Relaxed structures from a DFT study of these cases:
- an O vacancy with 2 N in place of 2 O beside it near the interface of amorphous Al2O3 on amorphous InGaZnO4
- an O vacancy near the interface of amorphous Al2O3 on amorphous InGaZnO4

They can include metastable forms and reference structures, such as a clean host or a free molecule. Learned potentials proposed many of the starting structures, and made any amorphous part.

A periodic cell (Al52Ga20In20N2O155Zn20), relaxed in r2SCAN:
269
Lattice="11 0 0 0 11 0 0 0 25.6374" pbc="T T T"
Ga 8.386 3.917 0.338
N 0.169 9.504 0.301
O 7.561 9.491 0.286
Zn 6.897 0.265 0.639
In 2.788 3.936 0.558
O 5.865 7.192 0.645
Zn 3.462 0.541 0.675
Ga 5.819 5.326 1.091
In 3.764 7.542 1.061
O 5.836 3.245 1.155
O 8.982 5.456 1.247
O 1.613 7.459 1.188
In 9.329 9.168 1.231
Zn 0.085 3.002 1.338
O 3.966 5.409 1.338
O 0.303 1.059 1.522
O 9.181 2.78 1.545
In 10.988 6.167 1.516
O 3.326 9.808 1.581
O 3.054 2.184 1.686
Zn 1.45 9.381 1.79
O 0.979 4.481 2.311
O 5.847 0.33 2.361
O 8.822 10.726 2.549
Ga 5.893 2.164 2.579
O 9.64 7.621 2.674
O 6.417 5.58 2.914
Ga 10.467 0.39 3.024
Zn 8.435 5.873 3.101
O 4.359 7.738 3.096
Ga 2.922 2.076 3.498
Zn 8.966 2.92 3.454
O 0.462 9.804 3.515
In 4.32 9.924 3.453
O 7.261 2.145 3.807
O 0.985 6.766 3.779
O 4.67 2.737 3.889
Zn 4.995 4.755 4.004
Ga 1.362 4.904 4.072
Ga 10.737 8.114 4.097
O 2.994 0.401 4.175
Zn 2.86 7.18 4.196
In 7.412 10.975 4.155
O 9.401 4.565 4.314
In 6.06 7.371 4.347
O 10.223 1.517 4.457
O 1.76 3.045 4.488
O 6.057 9.437 4.472
O 3.221 5.274 4.608
O 7.958 6.903 5.045
Zn 1.674 10.271 5.039
O 2.972 8.856 5.117
Ga 5.73 2.469 5.531
O 8.79 10.064 5.492
O 6.184 4.27 5.561
Zn 0.155 2.965 5.687
O 6.617 0.944 5.946
O 10.689 8.197 5.901
O 0.864 4.929 5.961
In 8.307 4.97 6.01
O 5.099 6.865 6.163
In 2.809 4.066 6.424
In 9.796 0.566 6.463
O 4.156 2.348 6.605
In 8.673 8.256 6.658
O 0.853 10.779 6.732
Zn 0.29 6.542 6.801
In 3.864 8.305 6.935
O 9.717 2.64 7.011
Zn 2.736 0.952 7.131
O 1.501 2.543 7.221
O 4.151 10.415 7.308
Zn 5.669 5.414 7.387
O 9.407 6.306 7.426
O 1.76 7.682 7.624
In 6.352 10.838 7.662
O 7.429 4.424 7.825
O 7.038 8.832 7.824
Ga 0.8 9.288 7.857
O 8.449 0.41 8.124
O 4.025 4.526 8.063
In 8.093 2.537 8.508
Ga 4.425 2.719 8.572
O 10.118 9.051 8.644
O 6.081 1.87 8.651
In 0.253 3.054 8.836
O 4.192 8.335 9.046
O 3.33 1.178 9.135
Zn 8.522 5.51 9.062
Ga 3.872 10.229 9.215
O 5.949 6.125 9.278
O 1.945 9.774 9.322
O 10.94 1.122 9.565
O 9.43 3.794 9.642
Zn 2.263 7.637 9.594
In 6.297 8.161 9.676
O 5.69 10.392 9.814
O 1.728 3.913 9.996
In 9.361 10.898 9.974
Zn 1.638 0.504 10.131
O 8.328 7.068 10.243
Ga 9.995 7.899 10.16
Ga 4.698 5.283 10.318
O 4.562 3.413 10.392
O 0.506 6.935 10.387
Zn 6.109 1.252 10.564
O 8.061 1.469 10.578
O 3.212 6.409 10.75
Ga 2.894 2.998 11.181
O 9.766 9.365 11.325
In 1.256 5.349 11.592
O 2.18 1.402 11.704
In 9.18 2.817 11.698
O 3.38 9.347 11.816
O 5.443 5.918 12.006
Zn 7.524 6.256 11.967
Ga 4.232 7.497 11.972
O 5.899 8.478 11.952
O 5.217 1.207 12.242
O 10.95 3.699 12.155
O 8.122 4.505 12.374
Zn 4.999 10.313 12.386
O 2.85 4.23 12.519
O 10.135 1.093 12.773
Ga 0.957 1.281 13.061
Ga 9.799 8.906 13.124
O 8.305 7.716 13.211
Ga 2.281 9.1 13.309
Zn 4.364 4.88 13.415
O 0.55 8.245 13.424
O 3.252 7.332 13.492
Ga 5.93 2.016 13.693
O 0.616 5.58 13.668
O 7.789 2.166 13.78
Ga 6.701 8.419 13.764
Al 0.011 3.974 13.907
O 1.533 10.749 13.895
O 5.878 3.822 13.993
Al 7.754 4.043 14.038
O 6.259 10.176 14.051
O 1.024 2.597 14.315
O 9.484 9.887 14.619
Al 0.651 6.962 14.672
In 9.294 1.004 14.772
O 9.47 3.848 14.808
O 7.459 5.563 15.009
O 3.12 9.221 15.081
O 5.723 7.59 15.193
O 4.13 5.676 15.323
Al 3.657 7.495 15.307
O 5.314 1.423 15.377
O 10.216 7.216 15.646
Al 1.96 10.434 15.63
Al 6.183 10.901 15.661
O 3.071 3.377 15.84
Al 5.827 5.658 15.806
O 1.991 6.751 15.751
Al 8.641 6.46 16.027
Al 1.391 2.501 16.08
Al 2.493 5.032 16.096
Al 9.825 8.959 16.134
O 7.823 0.251 16.225
O 2.255 0.991 16.3
O 0.702 4.232 16.34
O 8.164 8.206 16.332
O 0.489 9.663 16.34
O 10.526 1.84 16.356
Al 4.582 2.718 16.423
Al 9.817 3.519 16.631
O 5.73 4.064 16.748
O 5.522 9.73 16.778
Al 6.492 8.188 16.911
O 8.055 2.752 17.185
O 8.89 5.088 17.16
O 6.618 6.363 17.342
O 3.971 7.656 17.272
Al 7.258 4.257 17.593
O 2.735 10.157 17.692
Al 7.891 1.111 17.767
Al 4.193 9.297 17.845
O 2.589 5.19 17.871
O 4.289 1.913 17.955
Al 0.997 9.573 18.046
O 1.521 2.512 18.106
Al 2.631 1.028 18.16
Al 2.742 6.867 18.31
Al 1.092 4.295 18.424
O 10.137 9.065 18.428
O 10.27 3.435 18.464
O 1.36 7.927 18.482
O 6.473 0.51 18.646
O 9.326 0.785 18.742
Al 10.89 1.766 18.742
O 0.057 5.718 18.706
O 6.728 8.474 18.691
O 0.854 0.159 18.854
Al 9.421 5.005 19.106
Al 7.179 6.755 19.112
Al 10.677 7.392 19.14
O 7.442 4.697 19.294
O 8.919 6.8 19.273
Al 5.114 1.479 19.498
O 4.538 9.32 19.623
Al 9.466 10.251 19.612
Al 6.364 9.937 19.781
O 3.309 0.852 19.913
O 3.453 6.734 19.925
O 1.705 4.32 20.335
O 5.946 6.353 20.333
O 0.439 1.861 20.518
O 6.025 2.759 20.479
O 7.98 10.175 20.486
Al 0.982 0.123 20.732
Al 4.842 7.734 20.723
Al 6.178 4.596 20.783
O 9.785 4.602 20.801
O 0.17 7.335 20.833
O 5.535 0.314 20.887
O 2.071 9.68 20.875
Al 2.948 5.443 21.002
O 10.451 10.272 21.027
Al 3.743 10.428 20.975
O 6.201 8.751 21.416
Al 1.25 3.021 21.502
Al 0.154 5.638 21.535
O 4.369 4.542 21.599
Al 1.604 8.079 21.804
Al 6.63 1.617 21.853
O 3.652 8.191 22.019
Al 7.55 9.624 22.118
O 1.856 6.206 22.159
O 8.332 2.321 22.308
Al 8.936 4.124 22.278
O 7.274 4.834 22.262
O 2.659 2.458 22.505
O 0.98 0.342 22.553
O 0.388 4.017 22.648
Al 10.594 10.12 22.834
O 3.812 10.923 22.818
Al 4.151 3.348 22.895
O 9.878 5.872 22.901
O 6.925 0.091 22.978
O 8.989 9.132 22.983
O 5.629 2.397 23.12
Al 2.399 0.868 23.328
N 0.479 8.526 23.295
O 5.311 6.509 23.596
Al 9.745 7.542 23.562
Al 4.274 7.875 23.61
Al 6.853 5.796 23.704
Al 5.326 10.822 23.754
Al 8.818 1.85 23.971
Al 10.885 4.812 24.18
O 7.931 7.154 24.241
O 5.457 9.113 24.242
O 10.037 0.594 24.27
O 9.348 3.681 24.266
O 4.137 3.517 24.659
O 2.951 7.917 24.752
O 1.977 0.739 25.011
Al 5.763 2.638 25.006
O 10.915 6.552 25.009
Al 1.127 8.043 24.988
O 6.814 4.656 25.125
Al 6.726 8.177 25.119
O 5.143 0.819 25.235
O 7.51 1.938 25.177
O 0.865 3.972 25.413
Al 0.324 0.293 25.522

A periodic cell (Al52Ga20In20N2O155Zn20, charge +1, net moment 1 μB), relaxed in r2SCAN:
269
Lattice="11 0 0 0 11 0 0 0 25.6374" pbc="T T T"
Ga 8.374 3.846 0.28
O 7.577 9.538 0.288
N 0.176 9.812 0.266
In 2.624 3.967 0.527
O 5.787 7.229 0.633
Zn 6.899 0.305 0.679
Zn 3.533 0.545 0.71
Ga 5.733 5.332 1.072
O 9.101 5.432 1.052
O 1.469 7.604 1.052
In 3.695 7.573 1.069
O 5.794 3.261 1.157
In 9.381 9.255 1.198
O 3.88 5.445 1.288
In 0.094 6.075 1.376
O 9.086 2.766 1.602
Zn 0.008 2.855 1.613
O 3.312 9.79 1.612
O 3.073 2.207 1.66
O 0.394 0.947 1.764
Zn 1.414 9.683 1.822
O 1.021 4.367 2.241
O 5.777 0.328 2.34
O 9.644 7.59 2.532
Ga 5.801 2.159 2.57
O 8.773 10.716 2.587
O 6.431 5.585 2.852
Zn 8.458 5.857 2.918
O 4.341 7.716 3.098
Ga 10.399 0.336 3.173
Ga 2.865 2.041 3.465
Zn 8.859 2.912 3.518
O 0.409 9.733 3.534
In 4.281 9.903 3.495
O 1.01 6.685 3.609
O 7.161 2.125 3.821
O 4.605 2.725 3.896
Zn 5.005 4.741 3.977
Ga 1.368 4.851 4.028
Ga 10.724 7.991 3.997
O 2.913 0.366 4.16
O 9.352 4.608 4.23
Zn 2.857 7.136 4.216
In 7.378 10.97 4.203
In 6.059 7.366 4.331
O 10.129 1.529 4.535
O 1.7 3.006 4.462
O 6.025 9.435 4.491
O 3.215 5.232 4.572
O 7.954 6.952 5.025
O 2.949 8.818 5.117
Zn 1.62 10.197 5.061
Ga 5.725 2.468 5.51
O 6.183 4.275 5.52
O 8.793 10.09 5.526
Zn 0.148 2.955 5.715
O 10.679 8.119 5.787
O 0.859 4.934 5.915
O 6.616 0.954 5.981
In 8.29 5.032 5.957
O 5.075 6.849 6.141
In 2.806 4.065 6.408
In 9.789 0.568 6.543
O 4.154 2.352 6.597
In 8.694 8.27 6.644
O 0.846 10.767 6.748
Zn 0.294 6.545 6.787
In 3.871 8.304 6.938
Zn 2.736 0.957 7.121
O 9.731 2.649 7.061
O 1.504 2.554 7.223
O 4.137 10.413 7.308
Zn 5.661 5.418 7.381
O 9.411 6.314 7.409
O 1.75 7.698 7.626
In 6.351 10.839 7.686
O 7.428 4.447 7.778
O 7.035 8.831 7.814
Ga 0.821 9.311 7.913
O 4.014 4.535 8.047
O 8.432 0.422 8.176
In 8.073 2.567 8.508
Ga 4.415 2.73 8.56
O 10.115 9.045 8.61
O 6.072 1.887 8.655
In 0.239 3.07 8.839
Zn 8.51 5.528 9.033
O 4.191 8.338 9.048
O 3.326 1.187 9.134
Ga 3.87 10.236 9.219
O 5.947 6.122 9.281
O 1.954 9.781 9.364
O 10.939 1.119 9.538
O 9.409 3.818 9.645
Zn 2.267 7.629 9.593
In 6.298 8.163 9.668
O 5.682 10.403 9.825
O 1.716 3.917 10.004
In 9.347 10.945 10.032
Zn 1.636 0.531 10.132
Ga 9.993 7.903 10.128
O 8.323 7.08 10.229
Ga 4.701 5.29 10.335
O 4.561 3.423 10.383
O 0.507 6.949 10.394
Zn 6.091 1.285 10.564
O 8.043 1.51 10.603
O 3.212 6.42 10.766
Ga 2.897 3.003 11.172
O 9.776 9.366 11.305
In 1.276 5.371 11.603
O 2.181 1.412 11.712
In 9.17 2.871 11.693
O 3.393 9.355 11.841
O 5.438 5.928 12.021
Zn 7.519 6.273 11.951
Ga 4.231 7.508 11.991
O 5.904 8.481 11.959
O 10.919 3.787 12.162
O 5.225 1.224 12.254
O 8.096 4.529 12.39
Zn 5.02 10.326 12.384
O 2.863 4.229 12.512
O 10.143 1.135 12.745
Ga 0.963 1.295 13.069
Ga 9.808 8.887 13.092
O 8.31 7.712 13.208
Ga 2.283 9.119 13.318
Zn 4.364 4.879 13.419
O 0.56 8.242 13.43
O 3.243 7.341 13.516
Ga 5.945 2.037 13.697
O 0.738 5.569 13.737
O 7.802 2.202 13.797
Ga 6.709 8.425 13.763
Al 0.01 4.008 13.91
O 1.51 10.755 13.908
O 5.874 3.84 14.037
Al 7.762 4.069 14.059
O 6.274 10.18 14.057
O 1.003 2.62 14.319
O 9.472 9.906 14.558
Al 0.693 6.977 14.696
In 9.311 1.028 14.751
O 9.482 3.922 14.832
O 7.459 5.575 15.035
O 3.097 9.227 15.108
O 5.719 7.594 15.2
O 4.12 5.682 15.337
Al 3.671 7.506 15.313
O 5.332 1.434 15.376
O 10.223 7.229 15.615
Al 1.927 10.438 15.646
Al 6.208 10.918 15.662
O 3.06 3.378 15.836
Al 5.822 5.649 15.812
O 1.996 6.783 15.85
Al 8.667 6.457 16.022
Al 9.798 8.97 16.046
Al 1.362 2.51 16.088
Al 2.495 5.027 16.106
O 7.855 0.269 16.217
O 2.22 0.999 16.299
O 10.504 1.877 16.343
O 8.168 8.206 16.318
Al 4.59 2.738 16.401
O 0.708 4.249 16.41
O 0.431 9.681 16.354
Al 9.819 3.555 16.666
O 5.735 4.076 16.78
O 5.529 9.741 16.772
Al 6.494 8.187 16.9
O 8.072 2.804 17.195
O 8.922 5.136 17.208
O 3.975 7.67 17.285
O 6.626 6.362 17.356
Al 7.275 4.31 17.617
Al 7.922 1.153 17.746
O 2.684 10.164 17.682
Al 4.162 9.331 17.791
O 4.264 1.924 17.914
O 2.619 5.191 17.891
Al 2.617 1.044 18.147
O 1.491 2.495 18.125
Al 0.926 9.6 18.061
Al 2.657 6.896 18.204
Al 1.105 4.297 18.448
O 10.274 3.459 18.536
O 1.325 7.969 18.535
O 10.126 9.077 18.524
O 6.468 0.561 18.579
O 6.758 8.483 18.674
O 9.33 0.825 18.758
Al 10.892 1.782 18.821
O 0.097 5.749 18.808
O 0.819 0.154 18.911
Al 7.19 6.763 19.112
Al 9.461 5.021 19.215
Al 10.649 7.422 19.238
O 7.466 4.731 19.335
Al 5.106 1.522 19.439
O 8.921 6.813 19.386
O 4.556 9.358 19.561
Al 9.47 10.298 19.646
Al 6.377 9.992 19.668
O 3.325 0.888 19.881
O 3.225 6.876 19.961
O 5.834 6.348 20.229
O 1.832 4.185 20.262
O 5.979 2.805 20.425
O 7.945 10.268 20.435
O 0.423 1.801 20.609
Al 4.881 7.793 20.651
Al 0.955 0.051 20.791
O 5.554 0.35 20.831
Al 6.15 4.618 20.77
O 2.135 9.667 20.774
O 9.835 4.681 20.934
Al 2.953 5.366 20.932
O 0.217 7.434 20.945
Al 3.796 10.49 20.917
O 10.407 10.258 21.104
Al 2.001 7.888 21.2
O 6.202 8.768 21.352
Al 1.298 3.001 21.466
O 4.361 4.535 21.592
Al 6.577 1.697 21.796
Al 0.128 5.753 21.82
O 3.713 8.208 21.953
Al 7.456 9.735 22.036
O 1.916 6.203 22.086
O 8.239 2.399 22.23
O 7.209 4.918 22.266
Al 8.883 4.225 22.362
O 2.649 2.381 22.515
O 1.036 0.127 22.622
O 0.505 4.002 22.664
O 3.877 10.907 22.75
Al 4.095 3.354 22.908
O 8.83 9.162 22.88
Al 10.461 10.154 22.933
O 6.938 0.199 22.957
O 9.797 5.959 23.035
O 5.588 2.432 23.112
Al 2.449 0.769 23.332
Al 9.37 7.588 23.49
O 5.16 6.489 23.613
Al 4.273 7.949 23.576
Al 6.71 5.809 23.728
Al 5.349 10.877 23.744
Al 8.667 1.759 23.847
N 0.032 8.457 23.785
O 9.937 0.557 24.129
O 9.323 3.576 24.18
O 5.505 9.156 24.172
O 7.773 7.182 24.258
Al 0.12 3.915 24.35
O 4.053 3.513 24.67
O 2.989 8.204 24.727
O 2.13 0.49 25.003
Al 5.708 2.671 25.016
O 6.772 4.657 25.121
Al 1.279 8.445 25.094
O 5.165 0.839 25.227
O 7.484 1.984 25.171
Al 6.672 8.252 25.175
O 0.543 2.52 25.327
O 0.981 5.116 25.288
Al 0.381 0.689 25.485

A periodic cell (Al52Ga20In20N2O155Zn20, charge +1, net moment 1 μB), relaxed in r2SCAN:
269
Lattice="11 0 0 0 11 0 0 0 25.6374" pbc="T T T"
O 7.443 9.481 0.247
Ga 8.398 3.85 0.323
N 10.885 9.719 0.451
Zn 6.759 0.234 0.575
In 2.755 3.848 0.596
Zn 3.541 0.473 0.709
O 5.87 7.181 0.693
O 1.532 7.557 0.999
Ga 5.788 5.309 1.113
O 9.104 5.406 1.145
In 3.774 7.532 1.09
O 5.866 3.262 1.167
O 3.919 5.393 1.338
In 9.089 9.102 1.341
Zn 0.035 2.922 1.473
In 0.055 6.145 1.501
O 3.305 9.702 1.55
O 0.298 0.99 1.578
O 9.128 2.731 1.571
Zn 1.403 9.419 1.637
O 3.111 2.11 1.697
O 5.587 0.345 2.158
O 1.066 4.422 2.194
Ga 5.835 2.108 2.561
O 9.643 7.536 2.652
O 8.802 10.602 2.746
O 6.447 5.574 2.915
Zn 8.45 5.783 2.996
Ga 10.471 0.309 3.084
O 4.409 7.728 3.124
In 4.389 9.91 3.413
Ga 2.953 1.997 3.504
Zn 8.895 2.823 3.498
O 0.499 9.719 3.468
O 1.058 6.693 3.613
O 7.181 2.001 3.821
O 4.67 2.718 3.901
Zn 5.041 4.737 4.04
Ga 1.395 4.821 4.009
Ga 10.803 8.016 4.041
O 3.031 0.325 4.187
O 9.326 4.529 4.252
Zn 2.927 7.122 4.254
O 10.164 1.519 4.403
O 1.737 2.967 4.42
In 6.139 7.405 4.355
O 6.18 9.488 4.394
In 7.626 10.982 4.484
O 3.227 5.21 4.582
Zn 1.694 10.161 4.995
O 8.009 6.952 5.096
O 3.027 8.787 5.162
Ga 5.759 2.413 5.529
Zn 0.125 2.75 5.647
O 6.218 4.217 5.559
O 10.787 8.092 5.83
O 0.826 4.832 5.864
O 8.956 10.15 5.865
In 8.308 4.999 5.979
O 6.719 0.988 6.135
O 5.142 6.802 6.127
In 2.777 3.983 6.367
O 4.148 2.281 6.559
In 8.779 8.226 6.745
Zn 0.342 6.441 6.763
O 1.022 10.673 6.755
In 3.968 8.253 6.966
Zn 2.789 0.847 7.078
O 9.735 2.515 7.119
In 9.978 0.392 7.168
O 1.491 2.468 7.181
Zn 5.666 5.352 7.386
O 9.473 6.242 7.415
O 4.244 10.347 7.367
O 1.864 7.521 7.606
O 7.458 4.434 7.811
O 7.03 8.788 7.831
Ga 0.924 9.121 7.793
In 6.393 10.82 7.819
O 3.986 4.479 8.004
In 8.039 2.553 8.545
Ga 4.358 2.688 8.527
O 10.201 8.929 8.464
O 8.371 0.364 8.551
O 6.026 1.893 8.675
In 0.239 3.058 8.775
Zn 8.547 5.531 9.044
O 3.299 1.137 9.086
O 4.233 8.273 9.092
O 10.87 0.994 9.298
O 5.939 6.057 9.29
O 1.97 9.681 9.31
Ga 3.876 10.163 9.269
O 9.459 3.839 9.646
Zn 2.264 7.552 9.593
In 6.324 8.107 9.672
Zn 1.59 0.474 9.957
O 1.655 3.912 9.998
O 5.638 10.413 9.962
Ga 10 7.966 10.076
O 8.331 7.101 10.214
Ga 4.685 5.249 10.342
O 4.496 3.381 10.38
O 0.475 6.95 10.391
In 9.315 0.237 10.524
Zn 5.963 1.434 10.596
O 7.897 1.787 10.713
O 3.182 6.352 10.779
Ga 2.825 2.989 11.168
O 9.748 9.373 11.297
O 2.064 1.377 11.561
In 1.207 5.351 11.609
In 9.144 3.1 11.699
O 3.41 9.327 11.776
O 5.402 5.893 12.023
Zn 7.478 6.378 11.968
Ga 4.22 7.478 11.969
O 5.924 8.42 11.979
Zn 5.073 10.306 12.243
O 5.135 1.226 12.291
O 10.964 3.694 12.277
O 10.06 1.034 12.479
O 8.08 4.668 12.459
O 2.793 4.171 12.553
Ga 0.873 1.251 12.926
Ga 9.802 8.912 13.096
O 8.304 7.76 13.253
Ga 2.294 9.122 13.261
Zn 4.328 4.842 13.413
O 0.546 8.281 13.404
O 3.228 7.36 13.489
Ga 5.926 2.016 13.703
O 0.597 5.626 13.651
O 7.79 2.203 13.772
Ga 6.689 8.456 13.796
O 1.496 10.757 13.813
O 5.857 3.823 14.027
O 6.276 10.215 14.048
Al 0.054 4.01 14.076
Al 7.713 4.089 14.08
O 0.829 2.41 14.308
Al 0.644 7.008 14.649
O 9.494 9.98 14.555
In 9.295 1.088 14.758
O 9.409 3.85 14.834
O 7.428 5.594 15.062
O 3.081 9.256 15.07
O 5.702 7.618 15.217
O 4.095 5.698 15.309
Al 3.623 7.527 15.296
O 5.325 1.453 15.399
O 10.196 7.28 15.607
Al 1.898 10.467 15.554
Al 6.193 10.934 15.663
O 3.04 3.38 15.774
Al 5.784 5.707 15.823
O 1.962 6.791 15.757
Al 1.365 2.499 16.041
O 0.662 4.251 16.007
Al 2.44 5.041 16.033
Al 8.637 6.513 16.019
Al 9.794 9.023 16.057
O 7.837 0.309 16.224
O 2.216 0.991 16.28
O 8.148 8.264 16.32
O 0.447 9.709 16.327
O 10.485 1.875 16.444
Al 4.568 2.767 16.397
Al 9.777 3.571 16.643
O 5.697 4.12 16.778
O 5.516 9.766 16.782
Al 6.479 8.223 16.918
O 8.043 2.845 17.215
O 8.922 5.172 17.184
O 3.942 7.686 17.252
O 6.616 6.398 17.37
Al 7.242 4.361 17.605
O 2.705 10.193 17.715
Al 7.886 1.186 17.759
O 2.505 5.2 17.809
Al 4.157 9.333 17.809
O 4.245 1.964 17.927
O 1.508 2.574 18.042
Al 0.966 9.617 18.032
Al 2.606 1.06 18.128
Al 2.691 6.884 18.254
O 10.318 3.527 18.456
O 1.341 7.973 18.504
O 10.145 9.126 18.488
O 6.45 0.591 18.613
Al 1.155 4.304 18.614
Al 10.872 1.808 18.675
O 6.714 8.514 18.698
O 0.831 0.207 18.845
O 9.302 0.863 18.764
O 0.131 5.761 18.879
Al 9.446 5.064 19.134
Al 7.196 6.805 19.129
Al 10.677 7.467 19.203
O 7.461 4.77 19.316
O 8.939 6.854 19.291
Al 5.087 1.568 19.459
O 4.518 9.386 19.595
Al 9.471 10.328 19.629
Al 6.344 10.019 19.726
O 3.266 0.924 19.897
O 3.454 6.748 19.858
O 1.903 4.242 20.32
O 5.957 6.421 20.353
O 7.954 10.235 20.442
O 0.452 1.916 20.492
O 5.973 2.856 20.454
Al 0.975 0.177 20.727
Al 4.828 7.796 20.651
O 5.519 0.402 20.845
Al 6.188 4.673 20.809
O 9.799 4.654 20.835
O 0.084 7.487 20.938
O 2.073 9.716 20.895
Al 3.742 10.522 20.929
Al 2.976 5.5 21
O 10.441 10.345 21.063
O 6.14 8.848 21.413
Al 1.319 3.024 21.487
Al 0.066 5.749 21.642
O 4.392 4.673 21.7
Al 6.602 1.702 21.805
Al 1.627 8.126 21.768
O 3.639 8.118 21.992
O 1.809 6.264 22.089
Al 7.511 9.715 22.063
O 8.307 2.356 22.245
Al 8.949 4.144 22.295
O 7.298 4.873 22.278
O 1.006 0.357 22.558
O 2.683 2.474 22.551
O 0.44 4.048 22.6
O 3.812 10.942 22.757
O 6.928 0.174 22.944
Al 4.152 3.409 22.924
O 9.81 5.949 22.939
O 8.957 9.206 22.894
Al 10.576 10.199 22.878
O 5.631 2.464 23.099
Al 2.42 0.867 23.359
Al 9.615 7.636 23.436
Al 4.376 7.926 23.542
N 0.406 8.496 23.499
O 5.652 6.792 23.693
Al 5.316 10.9 23.698
Al 7.047 5.821 23.755
Al 8.748 1.81 23.896
O 10.03 0.611 24.181
O 9.381 3.606 24.215
Al 0.075 4.375 24.274
O 5.393 9.226 24.257
O 8.07 7.216 24.36
O 4.159 3.607 24.677
O 3.104 7.62 24.668
Al 1.354 7.506 24.786
O 2.01 0.578 25.023
Al 5.765 2.692 24.999
O 0.533 5.922 24.997
Al 6.626 8.124 25.044
O 5.1 0.903 25.148
O 7.498 1.954 25.15
O 6.864 4.664 25.127
O 0.916 3.269 25.359
Al 0.301 0.431 25.501
